Relaxed point defects in LiNbO2 (P63/mmc)

Each is one defect in a periodic cell, named by the atoms that it adds and removes. Nearby atoms may have rearranged, and its site needn't be the most stable one. Unless it was free, the lattice is the bulk crystal's, which may come from another functional.

One interstitial N atom (Li24NNb24O48, charge -2, atomic moments summing to 0.8 μB), loosely relaxed in r2SCAN:
97
Lattice="8.7097 5.0285 0 0 10.0571 0 0 0 10.4361" pbc="T T T"
Li 8.665 5.006 0.001
Li 2.905 5.078 -0.001
Li 5.797 5.036 0.057
Li 1.434 7.539 0.059
Li 4.366 7.54 0.055
Li 7.242 7.531 0.056
Li 8.708 10.077 0.056
Li 7.261 12.561 0.057
N 2.878 1.678 0.521
O 5.805 3.355 1.288
O 1.423 5.917 1.307
O 4.374 5.92 1.307
O 7.198 5.861 1.307
O 5.834 8.337 1.303
O 2.896 8.377 1.289
O 8.701 8.382 1.29
O 7.309 10.889 1.305
O 8.671 13.361 1.309
O 2.901 3.783 1.364
O 1.072 10.675 1.371
O 4.72 10.684 1.355
Nb 2.894 1.677 2.26
Nb 1.451 4.241 2.664
Nb 4.351 4.243 2.664
Nb 7.231 4.177 2.659
Nb 2.898 6.731 2.658
Nb 5.805 6.706 2.668
Nb 8.659 6.676 2.667
Nb 1.4 9.189 2.668
Nb 4.395 9.198 2.66
Nb 7.277 9.203 2.657
Nb 5.844 11.706 2.661
Nb 8.707 11.733 2.669
O 1.381 0.799 3.967
O 0.003 3.349 4.001
O 5.795 3.348 4.001
O 2.899 3.428 3.965
O 1.443 5.897 4.026
O 4.356 5.9 4.023
O 7.223 5.855 4.027
O 2.9 8.388 4.001
O 5.827 8.364 4.024
O 4.416 10.858 3.962
O 7.281 10.881 4.023
O 8.678 13.387 4.027
Li 1.509 2.479 5.087
Li 4.293 2.479 5.081
Li 2.901 10.125 5.083
Li 0.008 5.019 5.222
Li 2.901 5.044 5.196
Li 5.796 5.024 5.223
Li 8.694 5.021 5.2
Li 7.267 7.538 5.223
Li 1.45 7.551 5.224
Li 4.353 7.555 5.22
Li 5.819 10.048 5.193
Li 7.246 12.564 5.222
O 2.907 11.733 6.337
O 4.38 9.184 6.449
O 1.438 4.225 6.452
O 4.375 4.225 6.452
O 0.005 6.703 6.494
O 2.907 6.709 6.488
O 5.812 6.705 6.494
O 8.675 6.701 6.455
O 1.433 9.186 6.454
O 7.266 9.215 6.485
O 5.849 11.73 6.452
O 7.258 14.244 6.487
Nb 2.906 3.363 7.717
Nb 1.449 10.888 7.719
Nb 4.365 10.886 7.713
Nb 0.005 3.353 7.802
Nb 5.808 3.353 7.802
Nb 1.452 5.872 7.828
Nb 4.359 5.872 7.827
Nb 7.253 5.861 7.829
Nb 2.906 8.386 7.802
Nb 5.813 8.379 7.826
Nb 7.268 10.891 7.827
Nb 8.706 13.404 7.829
O 2.916 11.733 8.81
O 0.026 1.672 9.133
O 1.471 4.173 9.133
O 4.345 4.172 9.133
O 1.463 9.239 9.134
O 4.352 9.24 9.133
O 5.788 11.727 9.13
O 0.004 6.702 9.189
O 2.908 6.714 9.173
O 5.811 6.706 9.188
O 7.27 9.213 9.174
O 7.254 14.241 9.175
Li 1.309 2.605 10.412
Li 2.899 9.907 10.412
Li 5.848 10.029 10.433
Li 4.475 12.627 10.41

One interstitial N atom (Li24NNb24O48, atomic moments summing to 0.9 μB), loosely relaxed in r2SCAN:
97
Lattice="8.7097 5.0285 0 0 10.0571 0 0 0 10.4361" pbc="T T T"
Li 4.293 2.479 0.029
Li 2.9 5.045 0.018
Li 5.783 5.013 0.019
Li 4.367 7.522 0.016
Li 7.29 7.515 0.03
Li 1.444 7.588 0.03
Li 5.819 10.049 0.017
Li 8.698 10.079 0.017
Li 7.232 12.56 0.019
O 1.456 10.895 0.288
O 2.893 3.331 1.327
O 5.805 3.354 1.297
O 1.443 5.858 1.298
O 4.348 5.866 1.282
O 7.271 5.871 1.328
O 0.008 8.39 1.327
O 2.882 8.392 1.327
O 5.793 8.382 1.3
O 8.707 8.357 1.328
O 4.329 10.898 1.327
O 7.25 10.891 1.281
N 1.466 10.881 1.624
Nb 4.354 4.194 2.636
Nb 2.898 6.701 2.636
Nb 5.792 6.701 2.637
Nb 7.25 9.224 2.637
Nb 5.802 11.731 2.636
Nb 8.698 11.723 2.637
Nb 2.921 1.696 2.748
Nb 1.445 4.187 2.658
Nb 7.252 4.188 2.658
Nb 8.677 6.716 2.741
Nb 1.436 9.182 2.746
Nb 4.35 9.215 2.656
O 2.912 3.403 4.019
O 5.798 3.351 3.975
O 1.443 5.865 3.974
O 4.347 5.866 3.968
O 7.202 5.856 4.015
O 2.93 8.342 4.016
O 5.799 8.378 3.971
O 8.685 8.424 4.015
O 4.397 10.882 4.016
O 7.25 10.892 3.968
O 8.664 13.367 4.019
O 1.449 10.89 4.08
Li 4.369 2.523 5.24
Li 2.899 5.033 5.232
Li 5.794 5.026 5.232
Li 1.445 7.515 5.241
Li 4.351 7.535 5.233
Li 7.228 7.553 5.241
Li 5.805 10.054 5.233
Li 8.7 10.059 5.233
Li 7.246 12.563 5.233
Li 1.444 2.519 5.261
Li 8.696 5.022 5.261
Li 2.904 10.049 5.261
O 2.901 1.677 6.474
O 1.444 4.199 6.486
O 4.357 4.196 6.487
O 7.239 4.18 6.486
O 2.899 6.689 6.486
O 5.787 6.705 6.487
O 8.695 6.705 6.476
O 1.443 9.208 6.474
O 4.359 9.208 6.485
O 7.242 9.223 6.486
O 5.812 11.733 6.486
O 8.699 11.717 6.488
Nb 5.798 3.349 7.833
Nb 2.906 3.357 7.806
Nb 1.445 5.863 7.833
Nb 4.346 5.862 7.834
Nb 7.24 5.866 7.809
Nb 2.898 8.367 7.807
Nb 5.8 8.378 7.833
Nb 8.693 8.385 7.809
Nb 1.444 10.889 7.819
Nb 4.359 10.895 7.806
Nb 7.25 10.89 7.834
Nb 8.7 13.395 7.808
O 8.633 6.741 9.083
O 1.446 9.137 9.078
O 2.966 11.768 9.073
O 1.446 4.186 9.167
O 4.343 4.187 9.173
O 7.25 4.185 9.168
O 2.898 6.705 9.174
O 5.801 6.699 9.174
O 4.349 9.215 9.165
O 7.254 9.215 9.175
O 5.797 11.726 9.173
O 8.701 11.732 9.173
Li 1.437 2.656 10.418
Li 8.589 4.959 10.409
Li 3.025 9.97 10.419

One interstitial N atom (Li24NNb24O48, atomic moments summing to 0.9 μB), loosely relaxed in HSE06:
97
Lattice="8.7097 5.0285 0 0 10.0571 0 0 0 10.4361" pbc="T T T"
Li 4.291 2.478 0.015
Li 2.9 5.046 0.004
Li 5.782 5.014 0.004
Li 4.366 7.522 0.002
Li 7.299 7.51 0.014
Li 1.444 7.594 0.015
Li 5.82 10.049 0.002
Li 8.699 10.078 0.003
Li 7.232 12.558 0.005
O 1.45 0.837 0.307
O 5.805 3.354 1.319
O 1.443 5.857 1.319
O 4.347 5.867 1.303
O 5.795 8.38 1.322
O 7.249 10.891 1.303
O -0.001 3.323 1.352
O 2.893 3.331 1.353
O 7.276 5.872 1.352
O 0.008 8.39 1.353
O 2.88 8.397 1.352
O 4.324 10.897 1.353
N 1.469 10.881 1.632
Nb 4.355 4.195 2.638
Nb 2.896 6.704 2.637
Nb 5.793 6.698 2.638
Nb 7.253 9.223 2.638
Nb 5.798 11.731 2.637
Nb 8.699 11.719 2.638
Nb 2.916 1.707 2.75
Nb 1.442 4.188 2.66
Nb 7.25 4.19 2.66
Nb 8.683 6.712 2.747
Nb 1.425 9.182 2.749
Nb 4.362 9.207 2.654
O 4.347 5.867 3.949
O 7.248 10.891 3.949
O 5.797 3.35 3.958
O 2.912 3.409 4.002
O 1.443 5.866 3.957
O 7.2 5.854 4
O 2.931 8.345 3.995
O 5.801 8.377 3.952
O 8.686 8.426 3.999
O 4.395 10.878 3.995
O 8.66 13.363 4.001
O 1.455 10.887 4.064
Li 2.9 5.033 5.245
Li 5.794 5.027 5.245
Li 4.347 7.535 5.244
Li 5.804 10.057 5.244
Li 8.699 10.058 5.245
Li 7.247 12.562 5.245
Li 1.446 2.519 5.276
Li 4.37 2.524 5.252
Li 8.696 5.02 5.276
Li 1.445 7.514 5.253
Li 7.229 7.552 5.253
Li 2.905 10.049 5.275
O 2.904 1.678 6.482
O 1.444 4.201 6.498
O 4.358 4.196 6.499
O 7.239 4.18 6.498
O 2.899 6.69 6.499
O 5.787 6.705 6.498
O 8.696 6.705 6.483
O 1.444 9.206 6.483
O 4.36 9.208 6.496
O 7.242 9.223 6.498
O 5.812 11.732 6.498
O 8.7 11.717 6.5
Nb 1.444 0.835 7.812
Nb 5.796 3.347 7.833
Nb 2.904 3.356 7.805
Nb 1.443 5.863 7.833
Nb 4.347 5.864 7.834
Nb 7.242 5.867 7.806
Nb 2.897 8.369 7.806
Nb 5.799 8.377 7.832
Nb 8.694 8.383 7.807
Nb 4.356 10.896 7.805
Nb 7.25 10.891 7.834
Nb 8.7 13.396 7.806
O 2.958 1.708 9.061
O 8.644 6.735 9.066
O 1.445 9.146 9.064
O 1.446 4.185 9.153
O 4.343 4.186 9.159
O 7.252 4.187 9.153
O 2.898 6.707 9.16
O 5.804 6.698 9.16
O 4.347 9.216 9.151
O 7.257 9.213 9.161
O 5.796 11.725 9.159
O 8.701 11.734 9.16
Li 1.439 2.645 10.4
Li 8.594 4.962 10.394
Li 3.013 9.98 10.401

One interstitial N atom (Li24NNb24O48, charge -1), loosely relaxed in HSE06:
97
Lattice="8.7097 5.0285 0 0 10.0571 0 0 0 10.4361" pbc="T T T"
Li 4.284 2.474 0.035
Li 2.901 5.043 0.023
Li 5.785 5.011 0.026
Li 4.37 7.521 0.023
Li 7.296 7.511 0.038
Li 1.442 7.594 0.038
Li 5.819 10.048 0.024
Li 8.699 10.081 0.023
Li 7.232 12.562 0.026
O 1.461 10.896 0.287
O 2.891 3.331 1.341
O 5.803 3.352 1.306
O 1.445 5.863 1.306
O 4.349 5.865 1.292
O 7.269 5.869 1.341
O 0.006 8.393 1.341
O 2.883 8.393 1.341
O 5.796 8.381 1.308
O 8.708 8.361 1.341
O 4.329 10.898 1.342
O 7.251 10.893 1.292
N 1.442 0.837 1.619
Nb 4.351 4.191 2.638
Nb 2.9 6.701 2.638
Nb 5.797 6.701 2.64
Nb 7.253 9.221 2.638
Nb 5.803 11.731 2.637
Nb 8.7 11.727 2.638
Nb 2.914 1.683 2.748
Nb 1.446 4.19 2.658
Nb 7.251 4.187 2.659
Nb 8.683 6.715 2.744
Nb 1.446 9.194 2.745
Nb 4.348 9.218 2.66
O 5.796 3.348 3.966
O 2.911 3.404 4.007
O 7.197 5.849 4.008
O 1.445 5.869 3.966
O 4.347 5.864 3.958
O 2.936 8.339 4.009
O 5.804 8.377 3.967
O 8.689 8.434 4.008
O 4.402 10.88 4.009
O 7.25 10.894 3.959
O 8.663 13.368 4.007
O 1.443 0.835 4.079
Li 4.368 2.522 5.232
Li 2.9 5.032 5.226
Li 5.793 5.024 5.226
Li 1.446 7.518 5.232
Li 4.354 7.534 5.227
Li 7.232 7.552 5.233
Li 5.807 10.053 5.227
Li 8.7 10.062 5.226
Li 7.247 12.563 5.226
Li 1.444 2.519 5.253
Li 8.695 5.021 5.253
Li 2.902 10.049 5.253
O 2.903 1.676 6.482
O 1.444 4.2 6.497
O 4.358 4.195 6.498
O 7.239 4.179 6.498
O 2.899 6.688 6.498
O 5.788 6.704 6.498
O 8.695 6.704 6.483
O 1.444 9.206 6.484
O 4.359 9.207 6.497
O 7.242 9.222 6.498
O 5.812 11.731 6.497
O 8.7 11.716 6.498
Nb 1.443 0.836 7.814
Nb 2.903 3.355 7.805
Nb 1.444 5.864 7.833
Nb 4.347 5.864 7.834
Nb 7.24 5.866 7.807
Nb 2.896 8.366 7.806
Nb 5.798 8.376 7.833
Nb 8.694 8.381 7.806
Nb 4.357 10.896 7.804
Nb 7.25 10.892 7.833
Nb 5.798 13.403 7.833
Nb 8.699 13.394 7.806
O 2.962 1.71 9.061
O 8.639 6.735 9.067
O 1.442 9.141 9.065
O 1.445 4.183 9.153
O 4.344 4.185 9.159
O 2.898 6.705 9.161
O 5.803 6.697 9.162
O 4.345 9.217 9.153
O 7.256 9.213 9.16
O 5.796 11.724 9.16
O 8.702 11.732 9.161
O 7.254 14.244 9.154
Li 1.434 2.653 10.428
Li 8.595 4.963 10.416
Li 3.02 9.972 10.429

One interstitial N atom (Li24NNb24O48, charge -3), loosely relaxed in HSE06:
97
Lattice="8.7097 5.0285 0 0 10.0571 0 0 0 10.4361" pbc="T T T"
Li 8.657 5.001 0.02
Li 2.906 5.084 0.018
Li 2.894 9.917 0.005
Li 5.853 10.026 0.014
Li 4.459 12.614 0.005
Li 5.791 5.036 0.083
Li 0.001 5.051 0.081
Li 1.43 7.541 0.084
Li 4.368 7.544 0.079
Li 7.24 7.528 0.081
Li 7.258 12.557 0.082
N 2.861 1.679 0.523
O 5.814 3.36 1.298
O 1.421 5.916 1.323
O 4.375 5.921 1.316
O 7.196 5.864 1.323
O 5.834 8.335 1.315
O 2.896 8.365 1.298
O 8.688 8.39 1.301
O 4.724 10.683 1.336
O 7.31 10.889 1.315
O 8.671 13.358 1.321
O 2.903 3.79 1.352
O 1.063 10.667 1.36
Nb 2.889 1.677 2.249
Nb 1.447 4.226 2.663
Nb 4.354 4.234 2.663
Nb 7.233 4.176 2.663
Nb 2.901 6.727 2.662
Nb 5.799 6.706 2.674
Nb 8.671 6.685 2.665
Nb 1.412 9.192 2.667
Nb 4.384 9.199 2.657
Nb 7.272 9.208 2.66
Nb 5.839 11.714 2.658
Nb 8.702 11.732 2.675
O 1.373 0.793 3.987
O 2.901 3.439 3.986
O 5.804 3.352 3.992
O 1.443 5.895 4.017
O 4.355 5.901 4.02
O 7.224 5.857 4.018
O 2.902 8.377 3.992
O 5.826 8.364 4.017
O 8.7 8.384 3.994
O 4.426 10.851 3.984
O 7.281 10.88 4.019
O 8.678 13.386 4.023
Li 2.904 10.142 5.045
Li 4.279 12.526 5.043
Li 1.524 2.471 5.05
Li 0.009 5.017 5.203
Li 2.901 5.038 5.175
Li 5.795 5.022 5.205
Li 8.699 5.023 5.18
Li 7.269 7.539 5.204
Li 1.451 7.553 5.206
Li 4.353 7.559 5.202
Li 5.814 10.051 5.17
Li 7.245 12.563 5.203
O 2.909 11.732 6.348
O 1.436 4.229 6.471
O 4.382 4.23 6.472
O 0.007 6.703 6.513
O 2.908 6.707 6.505
O 5.813 6.703 6.512
O 8.671 6.702 6.471
O 1.433 9.181 6.475
O 4.382 9.179 6.468
O 7.267 9.217 6.505
O 5.858 11.733 6.468
O 7.261 14.246 6.507
Nb 1.45 0.839 7.714
Nb 2.907 3.357 7.71
Nb 4.368 10.892 7.705
Nb 0.009 3.347 7.8
Nb 1.455 5.875 7.828
Nb 4.36 5.877 7.827
Nb 7.256 5.865 7.828
Nb 2.909 8.381 7.801
Nb 5.813 8.374 7.825
Nb 7.268 10.896 7.826
Nb 5.81 13.406 7.8
Nb 8.706 13.402 7.829
O 2.92 11.731 8.791
O 0.029 1.673 9.109
O 1.471 4.171 9.107
O 4.346 4.17 9.106
O 1.467 9.241 9.107
O 4.351 9.242 9.104
O 5.787 11.728 9.106
O 0.006 6.702 9.173
O 2.909 6.71 9.157
O 5.813 6.705 9.172
O 7.269 9.215 9.153
O 7.258 14.244 9.157
Li 1.309 2.608 10.434

One interstitial N atom (Li24NNb24O48, charge +1), loosely relaxed in HSE06:
97
Lattice="8.7097 5.0285 0 0 10.0571 0 0 0 10.4361" pbc="T T T"
Li 1.453 2.508 0.017
Li 4.348 2.517 0.031
Li 2.895 5.03 0.035
Li 5.782 5.026 0.048
Li 1.445 7.551 0.028
Li 4.339 7.557 0.026
Li 7.237 7.563 0.04
Li 0.01 10.061 0.012
Li 2.894 10.065 0.009
Li 5.795 10.061 0.028
Li 8.703 10.071 0.046
Li 7.256 12.576 0.029
O 2.907 3.351 1.276
O 1.451 5.866 1.277
O 4.352 5.865 1.28
O 7.258 5.866 1.264
O 0.003 8.374 1.271
O 2.905 8.379 1.274
O 5.804 8.382 1.281
O 8.708 8.377 1.27
O 1.454 10.892 1.266
O 4.358 10.89 1.276
O 7.259 10.892 1.28
O 5.806 13.406 1.275
Nb 0.001 1.672 2.597
Nb 1.454 4.19 2.597
Nb 4.359 4.189 2.604
Nb 0.002 6.698 2.603
Nb 2.905 6.701 2.605
Nb 5.806 6.702 2.599
Nb 1.458 9.213 2.592
Nb 4.358 9.216 2.607
Nb 7.26 9.217 2.604
Nb 2.911 11.727 2.593
Nb 5.809 11.729 2.606
Nb 7.258 14.243 2.593
O 0 3.355 3.913
O 2.921 3.357 3.924
O 1.452 5.861 3.934
O 4.356 5.865 3.935
O 7.245 5.86 3.904
O 0.001 8.357 3.919
O 2.903 8.377 3.93
O 5.808 8.375 3.94
O 1.466 10.887 3.912
O 4.356 10.895 3.932
O 7.259 10.892 3.937
O 5.811 13.408 3.932
Li 1.643 2.554 5.035
Li 0.056 9.845 5.049
Li 0.008 5.018 5.206
Li 5.822 5.017 5.215
Li 2.917 5.058 5.221
Li 1.481 7.512 5.206
Li 4.337 7.546 5.213
Li 7.182 7.539 5.157
Li 2.919 10.04 5.193
Li 5.799 10.06 5.211
Li 7.228 12.54 5.213
Li 4.397 12.572 5.21
O 0.428 2.171 6.338
N 8.444 6.044 6.409
O 4.338 4.2 6.54
O 2.891 6.716 6.536
O 5.735 6.709 6.549
O 1.506 9.16 6.491
O 4.353 9.226 6.518
O 7.251 9.252 6.538
O 2.973 11.735 6.508
O 5.793 11.739 6.537
O 8.699 11.74 6.534
O 1.469 4.282 6.561
O 7.175 14.158 6.558
Nb 1.48 0.877 7.759
Nb 2.894 8.396 7.839
Nb 5.784 8.402 7.849
Nb 4.354 10.897 7.848
Nb 8.697 13.386 7.818
Nb 5.778 3.347 7.873
Nb 2.909 3.37 7.851
Nb 1.447 5.894 7.868
Nb 4.309 5.878 7.869
Nb 7.128 5.863 7.871
Nb 8.694 8.484 7.866
Nb 7.234 10.912 7.859
O 0.016 1.664 9.084
O 2.886 1.691 9.146
O 1.408 9.254 9.107
O 1.453 4.208 9.191
O 4.332 4.194 9.188
O 2.879 6.737 9.181
O 5.752 6.742 9.191
O 4.335 9.234 9.166
O 7.234 9.242 9.185
O 5.787 11.734 9.182
O 8.7 11.767 9.16
O 7.279 14.232 9.164

One interstitial N atom (Li24NNb24O48, charge -2, atomic moments summing to 0.8 μB), loosely relaxed in HSE06:
97
Lattice="8.7097 5.0285 0 0 10.0571 0 0 0 10.4361" pbc="T T T"
Li 8.673 5.01 0.004
Li 2.905 5.069 0.002
Li 5.84 10.034 0
Li 5.799 5.037 0.06
Li 1.436 7.537 0.062
Li 4.366 7.537 0.059
Li 7.241 7.533 0.06
Li 8.706 10.077 0.059
Li 7.263 12.563 0.06
N 2.881 1.678 0.524
O 5.806 3.356 1.307
O 1.424 5.914 1.327
O 4.374 5.916 1.327
O 7.201 5.862 1.328
O 5.832 8.339 1.323
O 2.896 8.375 1.308
O 8.7 8.384 1.31
O 7.306 10.89 1.324
O 8.674 13.363 1.329
O 1.083 0.625 1.381
O 2.9 3.771 1.375
O 4.71 10.689 1.367
Nb 2.893 1.677 2.245
Nb 1.45 4.245 2.665
Nb 4.351 4.244 2.665
Nb 7.231 4.177 2.661
Nb 2.898 6.731 2.66
Nb 5.803 6.707 2.672
Nb 8.658 6.675 2.667
Nb 1.399 9.189 2.668
Nb 4.397 9.195 2.661
Nb 7.276 9.206 2.659
Nb 5.846 11.706 2.662
Nb 8.705 11.731 2.672
O 4.421 10.855 3.947
O 1.376 0.796 3.952
O 0.002 3.349 3.984
O 5.795 3.349 3.984
O 2.9 3.434 3.95
O 1.443 5.897 4.012
O 4.356 5.9 4.01
O 7.222 5.856 4.012
O 2.9 8.388 3.984
O 5.827 8.364 4.011
O 7.282 10.882 4.011
O 8.679 13.386 4.012
Li 1.509 2.478 5.08
Li 4.292 2.479 5.075
Li 2.901 10.126 5.077
Li 0.007 5.02 5.221
Li 2.901 5.045 5.196
Li 5.797 5.024 5.222
Li 8.693 5.02 5.199
Li 7.266 7.538 5.222
Li 1.45 7.55 5.223
Li 4.353 7.555 5.22
Li 5.82 10.048 5.192
Li 7.247 12.564 5.221
O 2.906 11.732 6.344
O 1.437 4.225 6.466
O 4.377 4.227 6.466
O 0.004 6.703 6.512
O 2.907 6.708 6.504
O 5.811 6.704 6.512
O 8.673 6.701 6.468
O 1.432 9.183 6.468
O 4.379 9.182 6.464
O 7.265 9.216 6.502
O 5.852 11.731 6.465
O 7.259 14.244 6.504
Nb 2.906 3.36 7.715
Nb 1.449 10.889 7.718
Nb 4.364 10.889 7.711
Nb 0.006 3.352 7.8
Nb 5.807 3.352 7.801
Nb 1.454 5.869 7.828
Nb 4.359 5.871 7.827
Nb 7.255 5.861 7.828
Nb 2.906 8.384 7.801
Nb 5.812 8.379 7.826
Nb 7.266 10.891 7.826
Nb 8.707 13.406 7.828
O 2.913 11.732 8.803
O 0.027 1.673 9.112
O 1.469 4.17 9.113
O 4.344 4.17 9.112
O 1.465 9.239 9.113
O 4.349 9.24 9.111
O 5.786 11.729 9.11
O 0.004 6.702 9.174
O 2.908 6.71 9.158
O 5.811 6.705 9.174
O 7.268 9.214 9.158
O 7.256 14.242 9.16
Li 1.311 2.603 10.412
Li 2.901 9.908 10.411
Li 4.475 12.629 10.409

One interstitial Ag atom (AgLi24Nb24O48, charge +1), loosely relaxed in r2SCAN:
97
Lattice="8.7097 5.0285 0 0 10.0571 0 0 0 10.4361" pbc="T T T"
Li 0.005 0.004 0.01
Li 2.903 5.019 0.009
Li 5.874 5.124 0.032
Li 1.396 7.428 0.035
Li 4.408 7.429 0.032
Li 7.131 7.551 0.035
Li 5.795 10.062 0.01
Li 8.633 10.163 0.034
Li 7.375 12.583 0.032
Ag 2.87 1.666 0.21
O 5.825 3.365 1.328
O 1.441 5.854 1.302
O 4.359 5.855 1.301
O 7.26 5.879 1.303
O 0.009 8.379 1.303
O 2.898 8.354 1.331
O 5.79 8.381 1.301
O 8.684 8.392 1.33
O 7.248 10.905 1.301
O 1.34 0.775 1.42
O 2.902 3.467 1.411
O 4.45 10.839 1.41
Nb 5.804 6.705 2.649
Nb 8.707 11.732 2.649
Nb 1.438 4.205 2.686
Nb 4.366 4.207 2.685
Nb 7.265 4.195 2.653
Nb 2.902 6.692 2.653
Nb 8.684 6.706 2.689
Nb 1.439 9.197 2.689
Nb 4.362 9.197 2.685
Nb 7.247 9.222 2.654
Nb 5.826 11.736 2.685
Nb 2.901 1.676 2.775
O 1.42 0.821 4.036
O 2.901 3.386 4.034
O 5.826 3.365 4.002
O 1.441 5.877 3.997
O 4.36 5.878 3.997
O 7.239 5.867 3.999
O 2.901 8.353 4.003
O 5.809 8.368 3.998
O 8.684 8.394 4.005
O 4.382 10.878 4.033
O 7.268 10.895 3.997
O 8.699 13.395 3.999
Li 1.423 2.53 5.215
Li 4.384 2.531 5.214
Li 5.814 5.044 5.232
Li 8.674 5.009 5.221
Li 2.902 5.069 5.22
Li 1.441 7.527 5.231
Li 4.364 7.527 5.231
Li 7.239 7.542 5.231
Li 2.902 10.024 5.215
Li 5.841 10.036 5.219
Li 8.701 10.073 5.23
Li 7.275 12.569 5.232
O 2.906 11.734 6.332
O 1.429 4.237 6.428
O 4.38 4.236 6.43
O 8.66 6.702 6.43
O 1.425 9.176 6.43
O 4.384 9.174 6.428
O 5.86 11.731 6.431
O 0.001 6.705 6.486
O 2.905 6.702 6.475
O 5.808 6.705 6.487
O 7.257 9.22 6.473
O 7.263 14.248 6.475
Nb 2.904 3.388 7.676
Nb 1.426 10.879 7.678
Nb 4.385 10.875 7.676
Nb 5.813 3.359 7.777
Nb 1.449 5.877 7.818
Nb 4.358 5.874 7.819
Nb 7.249 5.863 7.819
Nb 2.903 8.378 7.775
Nb 5.814 8.378 7.818
Nb 8.705 8.386 7.774
Nb 7.269 10.89 7.818
Nb 8.705 13.403 7.819
O 2.913 11.736 8.738
O 0.029 1.671 9.116
O 1.472 4.172 9.116
O 4.337 4.169 9.119
O 1.462 9.245 9.118
O 4.35 9.243 9.118
O 5.782 11.727 9.117
O 0.001 6.704 9.189
O 2.905 6.72 9.166
O 5.809 6.706 9.188
O 7.274 9.21 9.167
O 7.249 14.24 9.167
Li 0.894 2.842 10.305
Li 2.909 9.419 10.308
Li 4.884 12.874 10.316

One interstitial Ag atom (AgLi24Nb24O48, charge -1), loosely relaxed in r2SCAN:
97
Lattice="8.7097 5.0285 0 0 10.0571 0 0 0 10.4361" pbc="T T T"
Li 4.097 2.373 0.04
Li 2.846 5.111 0.044
Li 5.457 5.107 0.017
Li 5.85 9.971 0.044
Li 7.155 12.23 0.015
Li 1.508 2.843 0.082
Li 0 5.03 0.056
Li 4.355 7.544 0.055
Li 7.275 7.511 0.051
Li 1.43 7.576 0.052
Li 3.223 9.954 0.087
Ag 0.7 10.454 0.338
Li 7.483 4.322 0.362
O 2.473 1.437 0.702
O 0.008 3.342 1.313
O 5.867 3.391 1.328
O 2.966 3.608 1.349
O 1.441 5.89 1.318
O 4.352 5.916 1.332
O 2.897 8.396 1.314
O 5.819 8.363 1.316
O 4.599 10.825 1.347
O 7.292 10.868 1.33
O 7.161 5.842 1.375
O 8.636 13.335 1.377
Nb 2.927 1.69 2.572
Nb 1.463 4.213 2.67
Nb 4.371 4.233 2.692
Nb 0.007 6.683 2.704
Nb 2.899 6.727 2.678
Nb 5.796 6.72 2.704
Nb 8.699 6.676 2.7
Nb 1.423 9.221 2.705
Nb 4.378 9.217 2.671
Nb 7.274 9.2 2.678
Nb 5.848 11.725 2.69
Nb 7.25 4.186 2.776
O 1.48 0.856 4.022
O 0.03 3.371 4.019
O 2.905 3.379 3.996
O 1.468 5.874 4.032
O 4.346 5.894 4.041
O 2.933 8.396 4.022
O 5.818 8.39 4.032
O 4.376 10.884 3.997
O 7.275 10.873 4.041
O 5.788 3.342 4.055
O 7.246 5.882 4.072
O 0.003 8.36 4.075
Li 0.008 0.005 5.243
Li 1.473 2.506 5.178
Li 0.018 5.023 5.239
Li 2.9 5.05 5.224
Li 7.281 7.544 5.235
Li 1.465 7.558 5.236
Li 4.36 7.559 5.238
Li 5.823 10.04 5.224
Li 2.908 10.078 5.18
Li 4.334 12.558 5.186
Li 5.795 5.04 5.26
Li 7.262 12.554 5.259
O 2.916 11.739 6.407
O 1.452 4.229 6.47
O 4.362 4.215 6.459
O 0.01 6.703 6.491
O 2.915 6.712 6.488
O 5.813 6.711 6.491
O 8.705 6.716 6.463
O 1.459 9.206 6.462
O 4.39 9.196 6.469
O 7.27 9.222 6.485
O 5.832 11.723 6.46
O 7.253 14.243 6.48
Nb 5.793 3.344 7.799
Nb 0.008 3.371 7.804
Nb 2.912 3.369 7.757
Nb 1.458 5.884 7.834
Nb 4.36 5.872 7.825
Nb 7.257 5.871 7.809
Nb 0.005 8.375 7.808
Nb 2.923 8.383 7.804
Nb 5.825 8.379 7.834
Nb 1.467 10.901 7.756
Nb 4.372 10.89 7.756
Nb 7.267 10.893 7.824
O 2.952 11.759 8.933
O 4.339 4.18 9.148
O 8.697 6.758 9.087
O 1.49 9.176 9.087
O 5.792 11.718 9.146
O 7.225 14.224 9.095
O 1.472 4.204 9.158
O 2.92 6.716 9.18
O 5.815 6.692 9.191
O 4.376 9.226 9.159
O 7.278 9.223 9.181
O 8.704 11.741 9.192
